Relaxed surfaces of RbHf2N3 (P-3m1)

Miller indices refer to the conventional cell with roughly a = 3.3 Å, c = 9.3 Å. A slab's termination, or an adsorbate's site, needn't be the most stable one. Unless it was free, the lattice is the bulk crystal's, which may come from another functional.

A (0001) slab (8 Hf, 12 N and 4 Rb atoms), relaxed in r2SCAN:
24
Lattice="3.2708 0 0 0 5.6651 0 0 0 34.6187" pbc="T T F"
Rb 0 5.587 8.2
N 1.635 0.918 10.247
N 0 3.805 10.295
Hf 0 1.907 11.162
Hf 1.635 4.709 11.252
N 0 0.006 12.648
N 1.635 2.825 12.623
Hf 1.635 0.947 14.036
Hf 0 3.775 14.054
N 0 1.891 15.006
N 1.635 4.718 15.006
Rb 0 0.002 17.306
Rb 1.635 2.831 17.313
N 1.635 0.941 19.613
N 0 3.779 19.613
Hf 0 1.886 20.582
Hf 1.635 4.723 20.565
N 0 0.008 21.996
N 1.635 2.826 21.97
Hf 0 3.789 23.367
Hf 1.635 0.925 23.456
N 1.635 4.692 24.323
N 0 1.915 24.372
Rb 1.635 2.91 26.419

A (0001) slab (4 Hf, 6 N and 2 Rb atoms), relaxed in r2SCAN with the first 5 atoms held:
12
Lattice="3.2708 0 0 -1.6354 2.8326 0 0 0 32.3134" pbc="T T F"
N 0 0 12.63
Hf 1.635 0.944 14.047
N 0 1.888 15.004
Rb 0 0 17.309
N 1.635 0.944 19.615
Rb 0 0 8.108
N 1.635 0.944 10.234
Hf 0 1.888 11.249
Hf 0 1.888 20.619
N 0 0 21.929
Hf 1.635 0.944 23.474
N 0 1.888 24.24
